Relaxed structures: amorphous SiO2/HfO2 with an oxide layer of 75% Pa and 25% Zr

Each slab has the added oxide between SiO2 below and HfO2 above. Learned potentials melted, quenched and relaxed it. DFT then relaxed only its middle, for up to 12 steps.

A slab (Hf24O115Pa6Si24Zr2), relaxed in r2SCAN:
171
Lattice="10.5 0 0 0 10.5 0 0 0 30" pbc="T T F"
O 4.412 6.795 5.432
O 7.144 5.593 5.534
O 6.762 8.245 5.572
O 9.366 8.758 5.581
O 7.743 0.365 5.766
O 1.712 7.989 5.763
Si 6.051 6.814 5.947
O 9.973 4.476 6.015
O 1.966 5.513 5.968
Si 2.872 6.86 6.153
Si 7.913 9.271 6.161
O 7.751 3.126 6.311
Si 8.308 4.665 6.337
O 5.55 1.588 6.442
Si 0.274 8.526 6.4
Si 7.18 1.645 6.641
Si 0.908 4.649 6.874
O 0.64 10.018 6.892
O 3.124 0.401 6.993
O 1.903 3.441 7.397
Si 4.538 0.977 7.56
O 5.881 6.712 7.559
O 10.245 7.582 7.6
O 8.402 5.485 7.734
O 3.268 7.054 7.731
O 7.734 9.245 7.81
Si 1.796 0.036 7.863
O 4.245 4.676 7.935
O 7.498 1.3 8.219
O 0.429 5.288 8.307
Si 4.544 6.226 8.317
Si 3.195 3.532 8.409
Si 9.655 6.299 8.385
O 5.365 10.351 8.41
O 4.045 2.17 8.518
O 1.057 1.199 8.757
Si 6.973 10.341 8.768
O 2.264 9.379 8.908
O 2.709 4.219 9.829
O 4.992 6.463 9.811
O 9.222 6.601 9.934
O 2.175 6.963 10.035
Si 0.959 1.143 10.343
O 7.294 10.212 10.322
Si 1.797 8.63 10.437
Si 2.492 5.567 10.742
O 1.211 10.278 10.998
O 6.512 2.158 11.094
O 0.686 2.476 11.05
O 0.35 8.115 11.177
Si 5.305 5.989 11.29
O 6.317 4.761 11.428
Si 9.564 7.19 11.45
O 8.717 3.566 11.457
O 3.056 8.773 11.517
Si 6.841 0.64 11.592
Si 7.17 3.442 11.833
O 3.796 5.666 11.788
O 1.494 5.202 11.941
O 5.809 7.277 12.09
O 5.455 0.031 12.156
O 8.306 8.014 12.166
Zr 10.494 3.928 12.327
O 9.711 5.974 12.563
O 8.008 0.702 12.696
Si 7.043 7.581 13.113
Pa 3.99 9.488 13.184
O 2.708 0.671 13.459
O 7.111 3.171 13.476
O 0.1 1.315 13.745
O 1.778 3.25 13.661
O 4.505 4.104 13.722
O 7.395 6.235 13.971
Si 1.637 1.69 14.142
O 9.638 3.804 14.131
Pa 2.912 5.199 14.108
O 3.668 7.632 14.138
O 6.272 8.651 14.096
Zr 8.735 1.765 14.198
Hf 9.262 5.739 14.736
O 1.121 6.098 14.76
Hf 6.146 4.28 14.953
O 9.618 7.74 15.335
O 5.077 5.882 15.529
O 8.319 0.494 15.626
O 1.854 1.502 15.751
O 4.09 9.737 15.846
O 7.895 4.609 15.961
Pa 5.088 7.885 15.984
O 1.252 9.144 16.112
O 5.58 2.959 16.227
O 2.948 4.368 16.171
Hf 0.883 7.194 16.559
O 7.028 7.834 16.591
O 10.037 5.625 16.704
Pa 8.734 9.194 16.667
O 3.041 6.974 16.814
O 9.809 2.724 17.073
Pa 2.299 0.048 17.173
Si 3.144 5.418 17.357
Hf 8.906 4.408 17.721
O 10.196 0.197 18.009
O 10.113 8.032 17.979
Hf 4.963 2.815 18.072
O 4.507 5.053 18.191
O 1.767 5.476 18.239
O 3.701 1.325 18.262
Si 10.233 1.809 18.337
O 7.679 9.481 18.426
O 1.32 1.919 18.728
O 6.568 2.061 18.763
O 7.34 5.177 18.832
O 2.14 9.125 18.846
O 5.007 8.681 19.346
O 9.213 2.415 19.465
O 9.854 5.197 19.544
O 4.045 3.38 20.024
Pa 10.201 9.161 20.014
Hf 6.861 8.954 20.126
Hf 1.3 5.481 20.152
Hf 2.593 1.918 20.331
Hf 4.886 5.297 20.26
O 3.317 6.438 20.338
Hf 7.544 1.791 20.422
O 8.55 7.648 20.38
Hf 3.393 8.822 20.401
Hf 8.135 5.662 20.538
O 8.646 10.432 20.543
O 0.895 0.141 20.847
O 3.433 0.207 20.794
O 6.24 6.825 20.826
O 0.91 7.347 20.839
O 6.258 0.226 20.894
O 1.413 3.632 20.884
O 6.746 3.807 20.93
O 4.78 1.905 22.49
O 10.034 1.904 22.466
O 4.779 5.405 22.489
O 10.032 5.403 22.466
O 4.779 8.904 22.49
O 10.032 8.903 22.466
O 2.062 1.897 22.675
O 7.307 1.907 22.674
O 2.061 5.399 22.673
O 7.306 5.404 22.674
O 2.062 8.9 22.676
O 7.304 8.905 22.676
Hf 0.947 0.149 22.954
Hf 6.191 0.155 22.971
Hf 0.947 3.648 22.951
Hf 6.191 3.654 22.972
Hf 0.946 7.15 22.951
Hf 6.191 7.153 22.971
Hf 3.527 1.898 24.073
Hf 8.784 1.904 24.054
Hf 3.526 5.399 24.071
Hf 8.784 5.402 24.053
Hf 3.527 8.898 24.073
Hf 8.783 8.903 24.054
O 4.822 0.152 24.446
O 10.075 0.153 24.422
O 4.822 3.652 24.447
O 10.077 3.65 24.422
O 4.822 7.15 24.446
O 10.076 7.154 24.421
O 2.379 0.148 24.494
O 7.636 0.156 24.489
O 2.379 3.649 24.489
O 7.637 3.655 24.49
O 2.379 7.148 24.489
O 7.637 7.153 24.488

A slab (Hf24O115Pa6Si24Zr2), relaxed in r2SCAN:
171
Lattice="10.5 0 0 0 10.5 0 0 0 30" pbc="T T F"
O 4.008 6.889 5.474
O 0.987 2.714 5.612
O 1.86 5.415 5.6
O 1.375 8.033 5.657
O 0.278 0.039 5.804
O 5.607 4.732 5.844
O 6.736 7.254 5.858
O 9.162 8.438 6.012
Si 2.464 6.873 6.07
O 5.872 1.86 6.195
Si 0.933 4.253 6.233
Si 5.41 6.345 6.168
O 9.908 4.815 6.339
Si 0.179 8.973 6.311
Si 1.073 1.298 6.463
O 6.916 9.828 6.457
Si 7.649 8.38 6.649
O 2.594 0.757 6.684
Si 6.163 3.413 6.661
O 7.766 3.491 6.68
Si 6.219 0.589 7.192
Si 8.824 4.387 7.479
O 2.664 7.051 7.69
O 1.383 4.031 7.762
O 5.21 6.527 7.766
O 4.829 0.07 7.888
O 0.377 8.959 7.909
O 0.527 1.597 7.993
Si 3.307 0.58 8.139
O 5.564 3.476 8.162
O 8.032 5.595 8.159
O 7.292 1.156 8.304
O 7.77 8.082 8.259
Si 3.836 6.4 8.617
Si 0.557 3.048 8.741
O 9.531 3.603 8.719
O 3.46 4.846 8.74
O 3.392 2.081 8.762
Si 4.21 3.451 9.025
O 2.446 10.055 9.102
Si 7.931 6.812 9.23
Si 1.049 9.331 9.322
Si 6.815 0.442 9.846
O 4.157 7.342 9.902
O 5.986 9.496 9.919
O 9.283 6.783 10.115
O 0.248 10.467 10.145
O 1.247 3.053 10.176
O 6.688 6.907 10.256
O 1.073 8.011 10.274
O 8.212 0.083 10.516
Si 5.523 8.041 10.543
O 4.047 3.428 10.693
O 6.04 1.53 10.755
Si 2.46 3.375 11.211
Si 10.303 7.481 11.154
Si 9.592 10.318 11.224
O 2.164 4.86 11.765
O 9.613 8.798 11.834
O 5.284 8.212 12.13
O 2.393 2.236 12.319
O 0.21 6.461 12.324
O 9.73 0.813 12.483
Pa 5.337 2.047 12.804
Si 1.104 5.256 12.912
O 4.254 0.231 13.069
O 6.684 0.485 13.478
O 0.235 4 13.474
Hf 0.862 1.831 13.608
O 6.779 3.336 13.865
O 7.506 8.571 13.938
Pa 5.204 9.164 14.047
O 1.404 0.05 14.131
Zr 8.518 10.493 14.132
O 4.248 2.814 14.341
O 1.974 5.642 14.251
O 1.45 8.095 14.609
O 3.915 7.507 14.844
O 9.736 1.476 14.898
Si 2.436 6.968 15.146
O 1.735 2.654 15.195
O 9.78 9.183 15.19
Si 0.917 9.472 15.233
Si 7.039 4.007 15.348
O 7.032 5.653 15.331
O 9.8 6.124 15.483
Pa 8.093 7.497 15.671
O 4.812 0.468 15.837
O 8.54 3.567 15.945
Pa 0.348 4.456 15.91
O 6.095 8.629 16.018
O 7.771 0.204 16.05
Pa 3.666 2.333 16.34
O 5.995 3.39 16.452
O 1.89 6.467 16.608
O 1.464 9.886 16.679
Hf 9.036 1.675 16.787
O 0.155 2.896 17.234
O 2.683 3.895 17.187
Pa 5.952 10.254 17.563
O 7.984 7.635 17.714
O 7.541 1.591 18.207
O 4.931 1.949 18.222
O 10.498 5.094 18.233
O 10.021 0.811 18.347
O 4.033 10.166 18.287
O 2.215 1.558 18.428
O 7.77 4.943 18.435
O 5.227 5.036 18.512
Hf 1.148 6.831 18.53
O 10.434 8.481 18.453
Hf 6.504 3.328 18.673
O 5.651 8.385 18.65
Hf 1.323 10.135 18.719
Hf 1.447 3.455 18.897
Zr 6.542 6.589 18.876
O 2.471 8.204 18.998
O 2.293 5.393 19.384
O 7.885 9.972 19.786
Hf 9.166 4.905 19.945
Hf 8.885 1.172 19.991
Hf 3.83 1.351 19.952
Hf 9.146 8.434 20.002
Hf 4.117 8.759 19.988
O 8.066 3.119 20.107
Hf 4.031 4.857 20.104
O 2.88 3.142 20.286
O 7.939 6.723 20.299
O 5.389 3.24 20.436
O 0.073 3.326 20.372
O 0.019 6.687 20.386
O 2.617 10.3 20.366
O 5.013 6.741 20.466
O 10.431 10.171 20.48
O 5.267 10.39 20.503
O 4.105 1.478 22.121
O 9.355 1.482 22.11
O 4.105 4.978 22.122
O 9.359 4.984 22.107
O 4.101 8.485 22.122
O 9.355 8.492 22.107
O 1.387 1.483 22.313
O 6.633 1.48 22.315
O 1.387 4.98 22.309
O 6.633 4.983 22.308
O 1.384 8.484 22.314
O 6.631 8.483 22.309
Hf 0.272 3.23 22.592
Hf 5.519 3.231 22.602
Hf 0.274 6.732 22.591
Hf 5.518 6.732 22.602
Hf 0.27 10.234 22.595
Hf 5.516 10.231 22.605
Hf 2.856 1.479 23.707
Hf 8.11 1.48 23.698
Hf 2.856 4.977 23.705
Hf 8.109 4.983 23.692
Hf 2.854 8.481 23.708
Hf 8.108 8.483 23.694
O 1.708 3.232 24.129
O 4.153 3.227 24.078
O 6.964 3.235 24.123
O 9.403 3.233 24.063
O 1.711 6.729 24.123
O 4.154 6.73 24.078
O 6.965 6.733 24.122
O 9.406 6.735 24.06
O 1.709 10.232 24.128
O 4.152 10.23 24.083
O 6.963 10.229 24.127
O 9.404 10.234 24.07

A slab (Hf24O115Pa6Si24Zr2), relaxed in r2SCAN:
171
Lattice="10.5 0 0 0 10.5 0 0 0 30" pbc="T T F"
O 7.545 0.778 5.463
O 10.329 0.141 5.579
O 1.851 8.677 5.691
O 4.796 1.503 5.807
O 2.401 5.958 5.909
O 2.276 0.732 5.957
O 6.737 3.185 5.975
Si 8.825 0.057 6.192
Si 6.364 1.635 6.22
O 4.416 7.71 6.192
O 8.548 8.969 6.186
Si 2.773 7.508 6.344
Si 1.202 10.078 6.284
O 6.147 5.694 6.387
O 2.776 3.269 6.467
Si 3.366 1.736 6.574
O 0.393 4.509 6.923
Si 2.027 4.667 6.877
Si 6.69 4.343 7.088
O 9.346 6.672 7.128
Si 5.548 6.995 7.149
Si 8.456 7.984 7.452
O 8.212 4.478 7.63
O 8.913 0.657 7.724
Si 9.656 5.201 7.739
O 6.854 7.806 7.66
O 6.475 1.238 7.802
O 2.497 7.604 7.944
O 0.888 9.844 7.875
O 3.584 1.217 8.089
O 5.593 3.934 8.23
O 2.55 5.073 8.365
O 4.798 6.534 8.509
Si 7.773 1.135 8.786
O 9.142 8.653 8.757
Si 3.217 6.475 8.855
Si 0.05 9.358 9.177
O 10.115 5.268 9.286
O 8.159 2.54 9.413
Si 3.859 1.274 9.686
Si 5.438 3.644 9.828
O 7.443 0.045 9.91
O 5.257 2.059 10.005
O 10.29 0.245 10.088
O 4.084 4.317 10.383
O 2.985 6.872 10.367
O 4.088 10.339 10.358
O 2.721 2.133 10.496
O 0.515 8.566 10.546
Si 10.376 4.886 10.843
O 6.682 3.957 10.934
O 1.385 4.35 10.92
Si 8.031 2.935 10.962
Si 2.791 3.618 11.144
O 9.358 3.711 11.322
Si 7.569 0.061 11.525
Si 10.431 9.848 11.483
Si 3.635 7.058 11.821
O 7.756 1.667 11.913
Si 4.556 10.029 11.908
O 10.078 6.019 11.966
O 5.026 6.232 11.976
O 8.873 9.736 12.035
O 6.178 9.981 12.085
O 3.894 8.584 12.187
O 0.927 10.292 12.623
O 3.179 3.839 12.719
O 2.554 6.42 12.84
O 7.549 6.619 12.792
O 3.899 0.533 12.96
Pa 6.138 5.029 13.299
Si 9.06 6.08 13.259
Si 2.901 5.117 13.731
O 8.584 4.579 13.897
O 1.954 1.993 14.289
Pa 2.287 10.302 14.33
O 6.142 3.272 14.423
O 4.376 5.351 14.384
O 9.649 6.997 14.468
O 1.586 8.381 14.626
O 1.685 4.942 14.781
O 4.053 9.163 14.982
O 7.014 8.169 15.473
Hf 1.151 6.944 15.796
O 0.8 0.249 15.862
Hf 5.223 2.154 16.032
Pa 1.821 2.792 16.11
Pa 8.486 3.881 16.068
O 10.158 2.692 16.175
Hf 8.617 7.413 16.234
O 6.186 0.306 16.289
O 3.439 0.989 16.263
Zr 5.383 8.873 16.255
O 3.754 3.62 16.434
O 7.331 5.623 16.39
O 3.134 6.69 16.361
O 10.059 5.615 16.531
O 10.328 8.35 16.695
O 6.947 2.735 16.869
Pa 10.405 0.032 17.703
Pa 3.46 5.658 18.036
O 5.383 7.08 17.984
O 8.21 9.381 17.953
O 1.641 1.638 18.118
O 1.508 4.26 18.119
O 1.445 6.848 18.109
O 8.732 1.403 18.223
O 5.017 1.749 18.174
O 1.874 9.538 18.187
O 5.005 9.643 18.223
Zr 6.888 0.542 18.325
O 5.276 4.487 18.316
O 8.611 6.862 18.283
O 8.659 4.286 18.355
Hf 3.357 0.498 18.526
Hf 6.896 5.693 18.627
Hf 10.343 5.659 18.642
O 3.412 7.17 19.727
Hf 1.628 8.255 19.723
Hf 8.567 8.346 19.742
Hf 8.713 2.835 19.813
Hf 1.593 2.97 19.787
Hf 5.124 3.081 19.788
Hf 5.133 8.318 19.764
O 6.867 1.916 19.912
O 10.31 9.631 19.886
O 3.353 1.885 20.024
O 10.44 1.86 20.024
O 3.373 4.439 20.102
O 10.354 7.146 20.057
O 6.849 7.155 20.064
O 6.863 9.73 20.141
O 10.416 4.392 20.233
O 3.39 9.683 20.227
O 6.876 4.437 20.251
O 1.623 3.308 21.866
O 5.125 3.308 21.864
O 8.627 3.31 21.862
O 1.616 8.559 21.859
O 5.125 8.558 21.859
O 8.636 8.56 21.859
O 1.624 0.587 22.053
O 5.125 0.583 22.055
O 8.627 0.586 22.05
O 1.622 5.834 22.055
O 5.123 5.833 22.056
O 8.624 5.836 22.051
Hf 3.371 4.719 22.349
Hf 6.874 4.72 22.346
Hf 10.372 4.717 22.346
Hf 3.372 9.972 22.342
Hf 6.877 9.971 22.34
Hf 10.375 9.967 22.344
Hf 1.623 2.053 23.448
Hf 5.125 2.055 23.445
Hf 8.627 2.053 23.444
Hf 1.621 7.306 23.443
Hf 5.124 7.306 23.442
Hf 8.626 7.306 23.442
O 3.374 3.348 23.822
O 6.876 3.348 23.817
O 10.37 3.345 23.82
O 3.37 8.599 23.81
O 6.877 8.598 23.811
O 10.375 8.597 23.822
O 3.374 0.907 23.87
O 6.876 0.906 23.869
O 10.374 0.902 23.871
O 3.372 6.159 23.871
O 6.874 6.158 23.869
O 10.371 6.154 23.871

A slab (Hf24O115Pa6Si24Zr2), relaxed in r2SCAN:
171
Lattice="10.5 0 0 0 10.5 0 0 0 30" pbc="T T F"
O 3.939 5.173 5.424
O 6.318 6.711 5.402
O 8.316 8.392 5.58
O 9.181 1.003 5.721
O 1.421 1.264 5.655
O 1.202 4.577 5.72
O 3.978 0.631 5.856
O 8.992 4.563 5.918
O 10.44 6.802 5.928
O 5.67 9.144 5.888
O 0.269 9.429 5.856
O 6.534 1.057 6.08
Si 5.37 5.598 6.093
Si 0.126 0.5 6.239
O 6.305 4.277 6.25
Si 6.825 8.054 6.163
Si 2.709 4.539 6.312
Si 9.786 8.22 6.286
Si 10.389 5.257 6.401
Si 5.329 0.082 6.531
Si 2.78 1.459 6.524
O 3.137 3.019 6.609
Si 7.97 1.132 6.803
Si 7.769 4.099 6.908
O 8.038 2.604 7.438
O 4.993 6.322 7.494
O 2.613 5.385 7.696
O 7.034 8.044 7.792
O 0.086 0.824 7.851
O 9.595 8.329 7.902
O 8.042 10.459 7.915
O 2.591 0.856 8.025
O 10.423 5.112 8.035
O 5.168 0.045 8.153
O 7.86 4.992 8.258
Si 3.793 6.082 8.537
Si 8.206 8.943 8.48
Si 1.27 0.757 8.952
Si 9.235 4.966 9.127
O 3.646 7.534 9.209
Si 5.038 0.172 9.746
O 4.079 5.013 9.738
O 1.155 2.143 9.79
O 1.295 9.989 9.959
O 5.858 1.502 10.116
O 9.297 3.729 10.141
O 9.204 6.286 10.086
O 8.374 8.802 10.074
O 5.491 9.197 10.319
O 3.594 0.357 10.462
Si 4.456 7.976 10.555
Si 9.014 7.604 11.009
Si 2.45 9.918 11.124
Si 4.784 5.147 11.188
O 5.245 6.727 11.234
Si 1.208 2.717 11.28
O 5.882 3.97 11.268
Si 6.191 2.365 11.443
O 1.455 4.337 11.38
O 3.185 8.479 11.452
O 7.787 2.192 11.634
Si 8.969 3.272 11.668
O 10.431 7.989 11.733
O 10.315 2.464 12.102
O 2.36 2.032 12.155
O 7.932 7.414 12.222
O 3.764 5.039 12.464
O 1.79 10.148 12.578
O 5.475 1.749 12.723
O 8.575 4.499 12.651
Si 2.151 4.795 12.77
O 1.662 6.201 13.381
Pa 1.002 8.302 13.568
O 6.357 5.701 13.866
O 2.071 3.769 14.002
Si 7.634 4.64 14.009
O 9.327 8.69 14.086
O 6.525 9.697 14.078
Pa 1.96 1.544 14.241
Pa 7.297 7.809 14.184
O 7.238 3.146 14.428
Zr 6.284 1.317 14.485
O 3.046 8.044 14.529
O 4.082 1.157 14.87
O 0.868 10.047 14.897
O 0.089 2.04 15.045
O 8.558 5.561 15.05
Pa 3.89 6.267 14.971
O 8.162 0.467 15.777
O 5.548 7.455 15.901
O 0.467 7.696 15.888
Hf 9.603 9.593 15.912
O 4.024 4.561 15.975
O 8.238 7.987 16.323
O 5.982 1.905 16.434
O 2.257 2.343 16.447
O 0.558 4.736 16.663
Zr 9.642 6.301 16.672
Hf 0.234 2.83 16.828
O 2.705 6.568 16.782
Hf 4.059 1.234 16.913
O 2.897 10.163 16.987
Hf 2.02 8.459 17.336
Hf 7.387 0.951 17.608
O 0.317 9.864 17.569
O 8.925 2.429 17.731
Hf 5.909 8.309 17.705
O 5.674 10.302 17.681
Pa 2.85 4.575 17.907
O 8.966 5.191 18.411
O 10.288 7.32 18.364
O 4.043 8.441 18.378
O 8.326 9.81 18.435
O 4.073 2.607 18.479
O 4.492 5.559 18.491
O 1.046 2.866 18.736
O 6.548 7.271 19.226
O 6.918 1.946 19.348
Hf 8.261 3.565 19.354
O 1.651 5.471 19.409
O 1.714 8.511 19.373
Pa 10.107 9.363 19.53
Hf 10.345 5.953 19.946
O 6.623 4.351 20.098
Hf 3.41 9.364 20.099
O 1.772 0.306 20.211
Hf 5.17 2.53 20.196
Hf 5.375 6.009 20.202
Hf 0.866 1.949 20.448
O 9.68 0.928 20.489
O 4.327 0.69 20.641
O 9.654 4.078 20.693
O 9.54 7.662 20.732
O 4.135 4.179 20.755
O 4.123 7.629 20.8
O 0.255 2.428 22.355
O 5.506 2.429 22.357
O 0.256 5.937 22.353
O 5.506 5.934 22.357
O 0.258 9.435 22.354
O 5.506 9.434 22.357
O 8.227 5.938 22.549
O 2.978 9.437 22.55
O 2.978 2.438 22.551
O 8.228 2.439 22.55
O 2.979 5.937 22.552
O 8.23 9.436 22.55
Hf 4.094 0.687 22.84
Hf 9.344 0.687 22.838
Hf 4.093 4.188 22.843
Hf 9.342 4.189 22.84
Hf 4.094 7.689 22.84
Hf 9.344 7.687 22.838
Hf 1.508 2.434 23.939
Hf 6.758 2.435 23.941
Hf 1.507 5.936 23.939
Hf 6.759 5.936 23.941
Hf 1.508 9.436 23.939
Hf 6.76 9.435 23.94
O 0.215 0.687 24.311
O 5.466 0.688 24.313
O 0.215 4.189 24.309
O 5.465 4.186 24.315
O 0.214 7.689 24.311
O 5.465 7.69 24.313
O 2.655 0.686 24.364
O 7.907 0.686 24.363
O 2.656 4.186 24.367
O 7.906 4.188 24.367
O 2.656 7.686 24.365
O 7.907 7.685 24.365

A slab (Hf24O115Pa6Si24Zr2), relaxed in r2SCAN:
171
Lattice="10.5 0 0 0 10.5 0 0 0 30" pbc="T T F"
O 1.486 5.811 5.359
O 2.027 2.975 5.615
O 1.448 0.438 5.653
O 0.643 8.482 5.715
O 9.312 0.175 6.034
O 3.98 1.221 6.03
O 10.128 4.132 6.112
Si 1.259 4.335 6.072
O 6.756 0.891 6.196
Si 2.407 1.551 6.348
Si 1.515 7.2 6.268
O 5.111 9.277 6.276
Si 0.287 9.986 6.275
O 3.102 7.544 6.482
Si 5.26 0.381 6.601
Si 8.188 0.898 7.008
Si 4.492 8.036 7.16
O 8.543 2.497 7.334
O 7.865 5.227 7.288
Si 9.067 4.085 7.367
O 5.612 6.841 7.355
O 1.867 4.511 7.575
O 0.76 6.857 7.674
O 0.387 9.993 7.898
O 2.063 1.444 7.979
O 5.217 0.581 8.201
Si 6.961 6.324 8.154
O 8.077 10.421 8.353
Si 0.943 5.465 8.495
O 10.018 4.666 8.618
O 7.754 7.709 8.587
O 4.125 8.691 8.617
Si 0.948 0.635 8.899
Si 7.758 9.146 9.342
Si 4.861 9.972 9.31
O 6.47 5.479 9.446
O 10.366 1.833 9.461
O 6.28 9.445 9.933
O 8.245 3.657 10.036
O 1.559 5.633 9.957
O 1.393 10.473 10.288
O 3.958 0.021 10.472
Si 9.57 2.822 10.531
Si 6.898 4.404 10.585
O 8.827 8.906 10.558
O 5.785 3.224 10.848
O 9.978 6.458 11.249
O 0.093 3.873 11.303
Si 0.717 5.4 11.329
O 8.786 1.873 11.631
Si 9.603 7.983 11.666
Si 1.158 10.176 11.863
O 3.618 4.17 12.012
O 6.947 5.216 11.982
O 0.507 8.723 11.988
Si 4.012 0.15 12.06
Si 4.835 3.114 12.156
O 4.14 1.701 12.352
O 1.764 5.798 12.527
O 0.306 0.799 12.649
O 2.583 10.149 12.649
O 5.237 9.832 12.706
Si 9.276 1.224 13.011
Si 3.175 5.242 13.137
O 8.803 7.877 13.059
O 4.453 6.153 13.534
O 5.595 3.413 13.573
O 8.511 0.096 13.838
Hf 6.332 5.344 13.856
O 9.165 2.445 14.19
O 8.437 5.199 14.201
O 0.437 4.304 14.284
O 2.934 4.558 14.634
O 1.8 2.144 14.746
Si 9.409 4.015 14.714
O 6.655 7.396 14.665
Pa 5.749 9.605 14.709
O 3.785 8.658 14.874
O 4.289 0.72 15.063
Pa 8.753 7.509 15.134
Si 1.66 3.706 15.17
O 6.705 0.908 15.33
O 0.114 10.197 15.41
O 0.046 6.743 15.635
Pa 2.225 0.403 15.79
O 6.271 4.316 15.753
Pa 9.054 0.846 16.111
Pa 5.468 2.502 16.127
O 9.435 3.898 16.307
Pa 3.741 7.405 16.528
O 8.095 9.406 16.53
O 1.471 3.906 16.772
O 8.24 6.22 16.766
O 5.429 9.025 16.841
O 3.484 2.121 16.949
O 7.69 2.173 17.021
O 0.851 1.298 17.205
O 5.13 6.109 17.172
O 2.488 9.193 17.173
Zr 10.351 5.541 17.27
O 2.021 6.413 17.396
Hf 6.85 5.584 18.13
Hf 6.83 9.533 18.277
Hf 2.008 2.558 18.426
O 5.878 3.675 18.39
O 5.8 0.863 18.455
O 9.829 7.036 18.508
O 8.457 0.495 18.792
O 6.777 7.576 18.84
O 8.421 4.173 18.904
O 3.809 7.596 18.922
O 3.301 4.095 18.989
O 2.967 0.682 19.09
Hf 7.335 2.323 19.057
O 0.741 4.747 19.169
Hf 2.423 5.919 19.304
Zr 2.344 9.233 19.258
O 0.452 9.667 19.576
O 0.504 2.226 19.842
O 6.08 5.635 20.127
O 1.449 7.431 20.204
O 5.946 9.476 20.178
Hf 9.805 0.576 20.343
Hf 4.673 0.699 20.32
Hf 9.965 7.696 20.321
Hf 4.818 3.973 20.35
Hf 9.793 4.04 20.367
Hf 5.25 7.531 20.388
O 6.025 2.302 20.598
O 8.659 2.33 20.818
O 3.542 2.376 20.925
O 3.697 5.846 20.906
O 9.12 5.888 20.916
O 8.819 9.308 20.907
O 3.556 9.367 20.889
O 4.795 0.593 22.524
O 10.041 0.603 22.512
O 4.798 4.096 22.521
O 10.043 4.1 22.515
O 4.799 7.588 22.527
O 10.046 7.597 22.516
O 2.268 0.588 22.708
O 7.514 0.603 22.716
O 2.268 4.088 22.71
O 7.516 4.105 22.721
O 2.272 7.587 22.715
O 7.517 7.6 22.719
Hf 3.384 2.34 23.001
Hf 8.63 2.353 23
Hf 3.386 5.836 23.005
Hf 8.632 5.852 23.005
Hf 3.384 9.339 23.006
Hf 8.629 9.352 22.999
Hf 0.794 0.591 24.096
Hf 6.046 0.598 24.109
Hf 0.796 4.089 24.099
Hf 6.045 4.098 24.111
Hf 0.797 7.589 24.1
Hf 6.047 7.596 24.114
O 1.944 2.337 24.523
O 4.752 2.348 24.478
O 7.194 2.349 24.531
O 10.002 2.348 24.472
O 1.941 5.836 24.524
O 4.748 5.84 24.487
O 10 5.846 24.478
O 7.194 5.852 24.537
O 1.939 9.338 24.523
O 4.748 9.345 24.485
O 7.191 9.35 24.529
O 9.999 9.352 24.47
